Relaxed structures: amorphous Al0.8B0.2O0.6N0.6 on GaN

The learned potential PET-MAD made the insulator by melting and quenching. DFT then relaxed each cell, the stacks only partly.

A periodic stack with two interfaces, and hydrogen caps where the channel is cut (Al52B13Ga120H18N163O42), relaxed in r2SCAN:
408
Lattice="9.5674 5.5237 0 -9.5674 5.5237 0 0 0 45.7436" pbc="T T T"
Ga -6.253 5.508 0.033
Ga 3.315 5.547 0.01
Ga -4.672 8.292 0
Ga -1.463 8.283 0.001
Ga 1.69 8.307 0.04
Ga -3.086 5.556 0.092
N 0.071 1.91 0.534
N -4.667 4.566 0.645
N -7.905 4.662 0.591
N -6.296 7.359 0.605
N -1.446 10.144 0.606
N -1.498 4.632 0.652
N 1.705 4.616 0.66
N 4.876 4.595 0.663
N 6.443 7.315 0.719
N -3.088 7.4 0.686
N 0.105 7.353 0.664
N 3.265 7.379 0.683
Ga 0.007 1.846 2.539
Ga -7.975 4.616 2.567
Ga -4.767 4.59 2.596
Ga -1.579 4.604 2.596
Ga 1.607 4.607 2.595
Ga 4.797 4.605 2.592
Ga -6.369 7.368 2.581
Ga -3.178 7.377 2.612
Ga 0.01 7.361 2.598
Ga 3.199 7.365 2.607
Ga 6.381 7.356 2.617
Ga -1.574 10.133 2.559
N 0 0 3.237
N -4.784 2.762 3.237
N -1.595 2.762 3.237
N 1.595 2.762 3.237
N 4.784 2.762 3.237
N -6.378 5.524 3.237
N -3.189 5.524 3.237
N 0 5.524 3.237
N 3.189 5.524 3.237
N 6.378 5.524 3.237
N -1.595 8.286 3.237
N 1.595 8.286 3.237
Ga 0 0 5.194
Ga -4.784 2.762 5.194
Ga -1.595 2.762 5.194
Ga 1.595 2.762 5.194
Ga 4.784 2.762 5.194
Ga -6.378 5.524 5.194
Ga -3.189 5.524 5.194
Ga 0 5.524 5.194
Ga 3.189 5.524 5.194
Ga 6.378 5.524 5.194
Ga -1.595 8.286 5.194
Ga 1.595 8.286 5.194
N -3.189 1.841 5.835
N 0 1.841 5.835
N 3.189 1.841 5.835
N -7.973 4.603 5.835
N -4.784 4.603 5.835
N -1.595 4.603 5.835
N 1.595 4.603 5.835
N 4.784 4.603 5.835
N 7.973 4.603 5.835
N -3.189 7.365 5.835
N 0 7.365 5.835
N 3.189 7.365 5.835
Ga -3.189 1.841 7.792
Ga 0 1.841 7.792
Ga 3.189 1.841 7.792
Ga -7.973 4.603 7.792
Ga -4.784 4.603 7.792
Ga -1.595 4.603 7.792
Ga 1.595 4.603 7.792
Ga 4.784 4.603 7.792
Ga 7.973 4.603 7.792
Ga -3.189 7.365 7.792
Ga 0 7.365 7.792
Ga 3.189 7.365 7.792
N 0 0 8.432
N -4.784 2.762 8.432
N -1.595 2.762 8.432
N 1.595 2.762 8.432
N 4.784 2.762 8.432
N -6.378 5.524 8.432
N -3.189 5.524 8.432
N 0 5.524 8.432
N 3.189 5.524 8.432
N 6.378 5.524 8.432
N -1.595 8.286 8.432
N 1.595 8.286 8.432
Ga 0 0 10.389
Ga -4.784 2.762 10.389
Ga -1.595 2.762 10.389
Ga 1.595 2.762 10.389
Ga 4.784 2.762 10.389
Ga -6.378 5.524 10.389
Ga -3.189 5.524 10.389
Ga 0 5.524 10.389
Ga 3.189 5.524 10.389
Ga 6.378 5.524 10.389
Ga -1.595 8.286 10.389
Ga 1.595 8.286 10.389
N -3.189 1.841 11.029
N 0 1.841 11.029
N 3.189 1.841 11.029
N -7.973 4.603 11.029
N -4.784 4.603 11.029
N -1.595 4.603 11.029
N 1.595 4.603 11.029
N 4.784 4.603 11.029
N 7.973 4.603 11.029
N -3.189 7.365 11.029
N 0 7.365 11.029
N 3.189 7.365 11.029
H -3.189 1.841 12.049
H 0 1.841 12.049
H 3.189 1.841 12.049
H -7.973 4.603 12.049
H -1.595 4.603 12.049
H 4.784 4.603 12.049
H -3.189 7.365 12.049
H 0 7.365 12.049
H 3.189 7.365 12.049
H -3.189 1.841 16.009
H 0 1.841 16.009
H 3.189 1.841 16.009
H -7.973 4.603 16.009
H -1.595 4.603 16.009
H 4.784 4.603 16.009
H -3.189 7.365 16.009
H 0 7.365 16.009
H 3.189 7.365 16.009
N -3.189 1.841 17.029
N 0 1.841 17.029
N 3.189 1.841 17.029
N -7.973 4.603 17.029
N -4.784 4.603 17.029
N -1.595 4.603 17.029
N 1.595 4.603 17.029
N 4.784 4.603 17.029
N 7.973 4.603 17.029
N -3.189 7.365 17.029
N 0 7.365 17.029
N 3.189 7.365 17.029
Ga 0 0 17.669
Ga -4.784 2.762 17.669
Ga -1.595 2.762 17.669
Ga 1.595 2.762 17.669
Ga 4.784 2.762 17.669
Ga -6.378 5.524 17.669
Ga -3.189 5.524 17.669
Ga 0 5.524 17.669
Ga 3.189 5.524 17.669
Ga 6.378 5.524 17.669
Ga -1.595 8.286 17.669
Ga 1.595 8.286 17.669
N 0 0 19.626
N -4.784 2.762 19.626
N -1.595 2.762 19.626
N 1.595 2.762 19.626
N 4.784 2.762 19.626
N -6.378 5.524 19.626
N -3.189 5.524 19.626
N 0 5.524 19.626
N 3.189 5.524 19.626
N 6.378 5.524 19.626
N -1.595 8.286 19.626
N 1.595 8.286 19.626
Ga -3.189 1.841 20.266
Ga 0 1.841 20.266
Ga 3.189 1.841 20.266
Ga -7.973 4.603 20.266
Ga -4.784 4.603 20.266
Ga -1.595 4.603 20.266
Ga 1.595 4.603 20.266
Ga 4.784 4.603 20.266
Ga 7.973 4.603 20.266
Ga -3.189 7.365 20.266
Ga 0 7.365 20.266
Ga 3.189 7.365 20.266
N -3.189 1.841 22.223
N 0 1.841 22.223
N 3.189 1.841 22.223
N -7.973 4.603 22.223
N -4.784 4.603 22.223
N -1.595 4.603 22.223
N 1.595 4.603 22.223
N 4.784 4.603 22.223
N 7.973 4.603 22.223
N -3.189 7.365 22.223
N 0 7.365 22.223
N 3.189 7.365 22.223
Ga 0 0 22.863
Ga -4.784 2.762 22.863
Ga -1.595 2.762 22.863
Ga 1.595 2.762 22.863
Ga 4.784 2.762 22.863
Ga -6.378 5.524 22.863
Ga -3.189 5.524 22.863
Ga 0 5.524 22.863
Ga 3.189 5.524 22.863
Ga 6.378 5.524 22.863
Ga -1.595 8.286 22.863
Ga 1.595 8.286 22.863
N 0 0 24.82
N -4.784 2.762 24.82
N -1.595 2.762 24.82
N 1.595 2.762 24.82
N 4.784 2.762 24.82
N -6.378 5.524 24.82
N -3.189 5.524 24.82
N 0 5.524 24.82
N 3.189 5.524 24.82
N 6.378 5.524 24.82
N -1.595 8.286 24.82
N 1.595 8.286 24.82
Ga -0.015 1.838 25.398
Ga 3.173 1.836 25.448
Ga -7.975 4.61 25.445
Ga 4.782 4.604 25.43
Ga 7.957 4.599 25.444
Ga 3.183 7.373 25.442
Ga -4.797 4.604 25.491
Ga -1.605 4.616 25.536
Ga 1.575 4.598 25.457
Ga -3.197 7.345 25.489
Ga -0.013 7.359 25.511
Ga 6.371 7.366 25.467
N -0.124 1.81 27.284
N 3.085 1.841 27.388
N -4.917 4.571 27.442
N 1.513 4.577 27.407
N 4.719 4.604 27.374
N 7.849 4.577 27.385
N -3.276 7.31 27.447
N 3.106 7.351 27.394
N 6.287 7.358 27.442
N 1.514 10.137 27.371
N -1.67 4.629 27.525
N -0.077 7.374 27.529
Ga 4.691 2.744 27.949
Ga 3.094 5.491 27.907
Ga 1.431 2.716 27.981
Ga -1.66 2.754 28.013
Ga 9.448 5.491 27.96
Ga 1.54 8.319 28.015
Ga -6.484 5.548 28.097
Ga 6.296 5.5 28.053
Ga -1.717 8.285 28.082
Ga 4.679 8.279 28.071
Ga -3.341 5.476 28.275
Ga -0.039 5.526 28.281
O 4.376 2.909 29.78
O 1.853 8.76 29.83
B -0.167 1.486 29.912
N -1.435 2.37 29.95
N 1.006 2.394 29.863
N 9.364 5.603 29.863
O 3.285 5.813 29.853
O -6.891 5.888 29.912
O -2.25 8.613 29.852
B 4.56 6.345 30.03
N -3.817 5.305 30.054
N 0.307 5.314 30.1
N 5.811 5.579 30.07
N 4.7 7.819 30.075
Al -8.254 4.838 30.495
Al 2.774 2.22 30.561
Al -0.144 3.664 30.629
Al 6.581 7.207 30.67
Al 5.615 3.771 30.805
Al 1.844 5.462 31.077
B -1.877 8.091 31.125
Al 2.979 8.158 31.058
Al -4.244 4.054 31.341
Al -4.215 6.551 31.361
O 2.405 3.809 31.511
O -0.622 7.978 31.528
O -5.796 7.239 31.931
N -3.102 7.935 31.876
O -5.931 3.984 31.994
O -3.371 2.55 32.195
N 2.115 6.995 32.218
O 1.19 9.908 32.234
O -0.301 3.42 32.365
O 4.829 4.295 32.422
O -3.838 5.282 32.562
Al 0.547 8.244 32.761
Al 3.317 3.287 33.047
Al -6.985 4.907 33.263
B -1.032 3.543 33.387
B 5.57 4.998 33.437
B 5.498 7.663 33.411
N 5.082 6.331 33.548
Al 3.129 6.212 33.654
Al -3.412 7.918 33.738
O -7.136 6.556 33.965
N 2.409 4.584 34.086
O -4.453 3.163 34.22
Al -3.359 4.876 34.163
N 6.469 4.219 34.321
N -1.874 3.696 34.366
N 4.343 2.52 34.512
N -0.143 8.342 34.562
N -2.592 6.557 34.661
O -0.179 0.22 34.862
O 0.292 5.56 35.044
B -6.312 7.177 35.007
N 2.329 9.7 34.952
Al -1.306 9.997 35.026
B 1.482 4.877 35.12
O 2.863 7.048 35.176
O -4.733 5.286 35.328
Al -0.926 6.814 35.286
Al 1.491 8.197 35.529
Al -5.574 3.738 35.573
Al -8.16 5.779 35.582
Al 5.042 3.674 35.794
Al -1.877 3.335 36.128
Al -3.558 6.261 36.236
N -6.891 7.007 36.282
O 1.872 4.69 36.537
O -3.089 2.17 36.716
O 7.664 4.956 36.773
N 4.654 5.161 36.813
Al 2.987 6.143 36.825
O -3.762 7.944 36.858
N -2.819 4.711 36.953
N -0.396 2.818 37.052
Al 6.26 6.044 37.126
O -1.166 7.306 37.068
N 1.678 7.538 37.325
N 3.943 8.669 37.335
O -8.609 5.438 37.515
Al 0.905 3.892 37.827
Al -3.907 3.412 37.883
Al -7.28 6.654 38
B 2.681 8.433 38.013
B -0.762 2.039 38.068
Al 8.887 5.13 38.125
Al 0.171 6.922 38.198
Al -2.6 8.083 38.242
Al -2.014 5.031 38.541
Al 4.618 4.884 38.696
N -0.154 5.127 38.697
O 1.57 2.573 38.897
O 5.822 6.23 38.902
O -1.286 9.202 38.944
N -1.124 1.194 39.04
O 2.992 5.447 39.021
O -6.026 6.2 39.183
N -2.812 6.521 39.245
O 2.369 8.884 39.244
N 5.324 3.368 39.407
N -2.962 3.617 39.523
Al -4.497 7.06 39.759
Al -2.716 1.764 40.003
O 0.139 7.29 39.997
Al -0.004 5.51 40.513
Al -1.164 8.576 40.609
Al 1.063 2.43 40.667
B 5.566 3.832 40.82
Al 2.802 5.218 40.779
Al 1.769 8.371 40.785
Al -3.149 5.007 40.946
Al -6.334 5.536 40.916
N 1.233 4.275 41.216
N -4.629 6.182 41.381
N -2.753 9.021 41.427
N 4.423 4.58 41.549
N -7.77 6.455 41.483
O 2.234 6.779 41.531
O 0.274 9.141 41.498
O -6.516 3.885 41.578
O -1.462 5.687 41.566
O 6.533 6.773 41.659
N -0.204 2.119 42.073
O -3.501 3.956 42.264
B 0.701 0.978 42.421
Al 0.435 3.743 42.923
Al 5.125 6.205 42.947
Al -1.678 1.217 42.982
Al 3.586 3.835 43.203
Al -4.547 6.44 43.201
Al -2.909 9.151 43.242
B -3.312 3.176 43.334
Al -6.081 3.632 43.259
Al -1.372 6.356 43.27
Al 1.875 6.527 43.316
Al 0.224 9.279 43.258
N 0.08 0.101 43.54
O 1.949 3.142 43.817
N 6.584 5.411 43.829
N 0.247 5.529 43.762
N 3.409 5.594 43.828
N 4.945 8.061 43.791
N -4.592 8.249 43.803
N -1.307 8.23 43.784
N -2.008 2.861 43.905
O -5.81 5.322 43.919
N 1.808 8.359 43.851
O -2.967 5.934 43.969
Ga 0.092 0.095 45.565
Ga -1.622 2.792 45.722
Ga 1.716 2.811 45.709
Ga 0.125 5.511 45.736
Ga 6.487 5.51 45.72
Ga 4.894 8.195 45.739

A periodic stack with two interfaces, and hydrogen caps where the channel is cut (Al52B13Ga120H18N163O42), relaxed in r2SCAN:
408
Lattice="9.5674 5.5237 0 -9.5674 5.5237 0 0 0 46.0903" pbc="T T T"
Ga 0.039 0.038 0.03
Ga 3.195 5.558 0.019
Ga -1.494 2.824 0.074
Ga -3.255 5.427 0.143
Ga -4.745 8.29 0.066
Ga 1.575 8.304 0.077
Ga 6.397 5.532 0.301
N -1.58 10.056 0.52
N -3.154 1.863 0.609
N -4.866 4.544 0.65
N -7.948 4.642 0.638
N 1.64 4.578 0.59
N -6.335 7.336 0.576
N 0.096 1.863 0.675
N 4.792 4.612 0.668
N -1.589 4.652 0.701
N -3.194 7.331 0.681
N -0.008 7.344 0.658
N 3.178 7.364 0.66
Ga -6.389 7.351 2.54
Ga -3.187 1.871 2.61
Ga 0.028 1.852 2.587
Ga -7.956 4.616 2.58
Ga -4.812 4.598 2.588
Ga -1.585 4.619 2.618
Ga 1.593 4.589 2.551
Ga 4.765 4.596 2.642
Ga -3.188 7.362 2.613
Ga -0.003 7.355 2.586
Ga 3.186 7.366 2.596
Ga -1.571 10.103 2.596
N 0 0 3.237
N -4.784 2.762 3.237
N -1.595 2.762 3.237
N 1.595 2.762 3.237
N 4.784 2.762 3.237
N -6.378 5.524 3.237
N -3.189 5.524 3.237
N 0 5.524 3.237
N 3.189 5.524 3.237
N 6.378 5.524 3.237
N -1.595 8.286 3.237
N 1.595 8.286 3.237
Ga 0 0 5.194
Ga -4.784 2.762 5.194
Ga -1.595 2.762 5.194
Ga 1.595 2.762 5.194
Ga 4.784 2.762 5.194
Ga -6.378 5.524 5.194
Ga -3.189 5.524 5.194
Ga 0 5.524 5.194
Ga 3.189 5.524 5.194
Ga 6.378 5.524 5.194
Ga -1.595 8.286 5.194
Ga 1.595 8.286 5.194
N -3.189 1.841 5.835
N 0 1.841 5.835
N 3.189 1.841 5.835
N -7.973 4.603 5.835
N -4.784 4.603 5.835
N -1.595 4.603 5.835
N 1.595 4.603 5.835
N 4.784 4.603 5.835
N 7.973 4.603 5.835
N -3.189 7.365 5.835
N 0 7.365 5.835
N 3.189 7.365 5.835
Ga -3.189 1.841 7.792
Ga 0 1.841 7.792
Ga 3.189 1.841 7.792
Ga -7.973 4.603 7.792
Ga -4.784 4.603 7.792
Ga -1.595 4.603 7.792
Ga 1.595 4.603 7.792
Ga 4.784 4.603 7.792
Ga 7.973 4.603 7.792
Ga -3.189 7.365 7.792
Ga 0 7.365 7.792
Ga 3.189 7.365 7.792
N 0 0 8.432
N -4.784 2.762 8.432
N -1.595 2.762 8.432
N 1.595 2.762 8.432
N 4.784 2.762 8.432
N -6.378 5.524 8.432
N -3.189 5.524 8.432
N 0 5.524 8.432
N 3.189 5.524 8.432
N 6.378 5.524 8.432
N -1.595 8.286 8.432
N 1.595 8.286 8.432
Ga 0 0 10.389
Ga -4.784 2.762 10.389
Ga -1.595 2.762 10.389
Ga 1.595 2.762 10.389
Ga 4.784 2.762 10.389
Ga -6.378 5.524 10.389
Ga -3.189 5.524 10.389
Ga 0 5.524 10.389
Ga 3.189 5.524 10.389
Ga 6.378 5.524 10.389
Ga -1.595 8.286 10.389
Ga 1.595 8.286 10.389
N -3.189 1.841 11.029
N 0 1.841 11.029
N 3.189 1.841 11.029
N -7.973 4.603 11.029
N -4.784 4.603 11.029
N -1.595 4.603 11.029
N 1.595 4.603 11.029
N 4.784 4.603 11.029
N 7.973 4.603 11.029
N -3.189 7.365 11.029
N 0 7.365 11.029
N 3.189 7.365 11.029
H -3.189 1.841 12.049
H 0 1.841 12.049
H 3.189 1.841 12.049
H -7.973 4.603 12.049
H -1.595 4.603 12.049
H 4.784 4.603 12.049
H -3.189 7.365 12.049
H 0 7.365 12.049
H 3.189 7.365 12.049
H -3.189 1.841 16.009
H 0 1.841 16.009
H 3.189 1.841 16.009
H -7.973 4.603 16.009
H -1.595 4.603 16.009
H 4.784 4.603 16.009
H -3.189 7.365 16.009
H 0 7.365 16.009
H 3.189 7.365 16.009
N -3.189 1.841 17.029
N 0 1.841 17.029
N 3.189 1.841 17.029
N -7.973 4.603 17.029
N -4.784 4.603 17.029
N -1.595 4.603 17.029
N 1.595 4.603 17.029
N 4.784 4.603 17.029
N 7.973 4.603 17.029
N -3.189 7.365 17.029
N 0 7.365 17.029
N 3.189 7.365 17.029
Ga 0 0 17.669
Ga -4.784 2.762 17.669
Ga -1.595 2.762 17.669
Ga 1.595 2.762 17.669
Ga 4.784 2.762 17.669
Ga -6.378 5.524 17.669
Ga -3.189 5.524 17.669
Ga 0 5.524 17.669
Ga 3.189 5.524 17.669
Ga 6.378 5.524 17.669
Ga -1.595 8.286 17.669
Ga 1.595 8.286 17.669
N 0 0 19.626
N -4.784 2.762 19.626
N -1.595 2.762 19.626
N 1.595 2.762 19.626
N 4.784 2.762 19.626
N -6.378 5.524 19.626
N -3.189 5.524 19.626
N 0 5.524 19.626
N 3.189 5.524 19.626
N 6.378 5.524 19.626
N -1.595 8.286 19.626
N 1.595 8.286 19.626
Ga -3.189 1.841 20.266
Ga 0 1.841 20.266
Ga 3.189 1.841 20.266
Ga -7.973 4.603 20.266
Ga -4.784 4.603 20.266
Ga -1.595 4.603 20.266
Ga 1.595 4.603 20.266
Ga 4.784 4.603 20.266
Ga 7.973 4.603 20.266
Ga -3.189 7.365 20.266
Ga 0 7.365 20.266
Ga 3.189 7.365 20.266
N -3.189 1.841 22.223
N 0 1.841 22.223
N 3.189 1.841 22.223
N -7.973 4.603 22.223
N -4.784 4.603 22.223
N -1.595 4.603 22.223
N 1.595 4.603 22.223
N 4.784 4.603 22.223
N 7.973 4.603 22.223
N -3.189 7.365 22.223
N 0 7.365 22.223
N 3.189 7.365 22.223
Ga 0 0 22.863
Ga -4.784 2.762 22.863
Ga -1.595 2.762 22.863
Ga 1.595 2.762 22.863
Ga 4.784 2.762 22.863
Ga -6.378 5.524 22.863
Ga -3.189 5.524 22.863
Ga 0 5.524 22.863
Ga 3.189 5.524 22.863
Ga 6.378 5.524 22.863
Ga -1.595 8.286 22.863
Ga 1.595 8.286 22.863
N 0 0 24.82
N -4.784 2.762 24.82
N -1.595 2.762 24.82
N 1.595 2.762 24.82
N 4.784 2.762 24.82
N -6.378 5.524 24.82
N -3.189 5.524 24.82
N 0 5.524 24.82
N 3.189 5.524 24.82
N 6.378 5.524 24.82
N -1.595 8.286 24.82
N 1.595 8.286 24.82
Ga 4.774 4.602 25.448
Ga 3.189 7.356 25.434
Ga 0.003 1.836 25.502
Ga 3.186 1.848 25.489
Ga -3.184 1.856 25.457
Ga -7.977 4.615 25.475
Ga -4.788 4.617 25.461
Ga -1.596 4.608 25.502
Ga 1.59 4.605 25.479
Ga 7.987 4.611 25.456
Ga -3.196 7.35 25.489
Ga -0.013 7.353 25.461
N -3.204 1.887 27.412
N 3.193 1.875 27.438
N -7.99 4.618 27.43
N -4.825 4.633 27.395
N 1.581 4.626 27.397
N 4.777 4.612 27.389
N 7.993 4.642 27.4
N -0.057 7.366 27.402
N 3.174 7.354 27.366
N 0.004 1.825 27.466
N -1.618 4.606 27.452
N -3.212 7.317 27.465
Ga 6.376 5.543 27.927
Ga 1.561 8.268 27.905
Ga -4.831 2.809 27.956
Ga -1.63 8.307 28.014
Ga -1.586 2.771 28.097
Ga 1.583 2.805 28.118
Ga 4.799 2.782 28.052
Ga 3.168 5.519 28.061
Ga -6.389 5.566 28.107
Ga -9.559 5.525 28.172
Ga -3.227 5.454 28.153
Ga -0.03 5.526 28.167
O 6.338 5.715 29.798
O 1.546 8.162 29.781
O 4.602 8.267 29.84
O -2.021 8.701 29.771
O -1.393 2.835 29.933
O 4.825 3.017 29.949
N 1.697 2.911 30.002
O -3.544 5.104 29.968
N -6.533 5.447 30.007
N 0.129 5.544 30.017
N 3.282 5.625 30.039
N 0.044 10.707 30.18
Al 4.861 6.58 30.407
Al 1.564 6.534 30.511
Al 1.651 9.75 30.571
Al 3.283 3.807 30.664
Al 7.729 4.776 30.673
Al 2.349 1.439 30.92
Al 0.143 3.921 30.87
Al -5.292 4.248 30.89
Al -3.255 8.194 30.959
B -0.011 0.5 31.42
Al -2.205 2.289 31.445
Al -2.659 5.106 31.518
O 3.45 2.443 31.941
N 8.204 6.28 31.855
O -2.626 6.8 31.871
O 5.632 7.102 31.919
N 2.603 9.414 32.093
N -1.423 3.834 32.217
N -2.526 9.365 32.226
N 1.112 0.896 32.256
O -4.128 4.345 32.301
O 1.468 4.289 32.262
O 1.776 6.682 32.309
B 2.236 5.398 32.622
N 3.536 5.08 33.077
Al -7.156 5.312 33.275
Al 7.432 5.3 33.276
Al -1.995 7.765 33.29
Al 2.985 3.267 33.435
Al 4.735 6.467 33.366
Al 1.835 8.142 33.572
B -1.219 4.028 33.703
Al 0.122 1.616 33.851
O 3.764 7.94 33.882
Al -4.653 4.055 33.98
N -0.247 7.966 33.957
O -1.045 5.282 34.184
O 8.916 5.572 34.243
O 1.65 2.402 34.361
N 6.129 5.857 34.42
N -5.428 5.744 34.465
N -1.165 2.832 34.614
B -4.625 7.19 34.657
N -3.192 7.416 34.666
N 1.778 9.895 34.687
N 4.078 2.857 34.889
Al 0.011 9.578 34.885
Al -0.076 6.465 35.248
O -4.042 3.038 35.327
Al 5.062 4.502 35.323
O 1.828 7.077 35.345
Al -2.706 1.814 35.503
Al 3.673 7.685 35.709
Al -6.579 5.04 35.908
O 3.998 5.914 35.911
Al 2.43 2.526 36.012
O 0.718 4.999 36.053
Al -2.412 8.126 36.226
Al -0.433 3.64 36.27
N -0.972 9.378 36.346
Al 2.316 5.605 36.593
O 0.697 2.38 36.806
O 3.179 9.012 36.822
N 5.849 3.804 36.862
O -6.887 6.463 36.904
O 2.867 3.905 37.127
N -1.335 6.783 37.059
N 7.156 6.874 37.266
N -1.684 4.244 37.498
B -0.62 9.799 37.598
Al 6.744 5.166 37.805
B -1.79 5.609 37.834
Al 1.216 1.138 37.96
Al 4.416 3.983 37.968
N 2.651 6.562 38.206
N 0.302 10.664 38.306
Al -2.445 2.825 38.388
Al 2.313 8.579 38.417
O 5.21 5.334 38.815
Al -1.018 7.627 38.769
N -1.576 9.437 38.786
O -4.196 2.946 38.913
B 1.493 6.315 39.057
O -6.623 4.516 39.27
O 3.877 3.158 39.437
N -2.054 6.071 39.357
Al 4.592 6.853 39.412
N 0.806 7.636 39.379
B -0.728 10.527 39.381
O 1.239 2.085 39.508
N 1.077 5.096 39.772
Al 2.147 3.56 39.93
Al -5.269 3.842 40.058
Al -0.787 4.869 40.143
N -1.488 3.143 40.219
N 8.408 5.823 40.405
O 3.366 7.819 40.353
Al -0.188 1.819 40.585
O 5.745 6.852 40.827
Al 4.607 3.187 41.028
Al -3.103 5.87 41.041
Al 1.746 7.576 41.07
Al -2.921 2.743 41.358
N -4.131 4.28 41.513
Al 6.891 5.628 41.523
N 2.834 3.464 41.77
O -1.47 5.564 41.823
N -4.123 7.252 41.906
O 0.78 10.103 42.012
N 5.441 4.467 42.117
B -0.234 9.219 42.208
N 0.778 1.956 42.305
N 0.287 7.845 42.316
O -1.578 9.522 42.362
O -2.182 1.554 42.615
B 1.884 2.831 42.704
N 2.564 7.28 42.766
Al -3.078 8.624 42.881
Al -8.171 5.746 43.108
Al -0.621 6.442 43.069
Al 3.83 4.388 43.202
Al -4.885 4.356 43.283
B 1.428 7.917 43.305
Al -5.534 7.224 43.389
Al -0.693 1.855 43.466
B 3.668 7.191 43.667
N -6.362 5.597 43.799
N 2.454 2.947 44.051
B -2.842 6.418 44.099
N -1.977 7.465 44.088
N 4.485 8.245 44.135
O 0.071 0.424 44.315
O 5.036 2.988 44.262
N -3.607 5.381 44.298
O 0.336 5.709 44.267
O 3.78 5.827 44.282
O 1.266 8.666 44.424
O -0.988 3.165 44.493
Ga 1.687 2.784 45.845
Ga -6.385 5.506 45.898
Ga 0.03 5.485 46.014
Ga -1.594 8.132 46.009
Ga 4.762 8.257 45.991
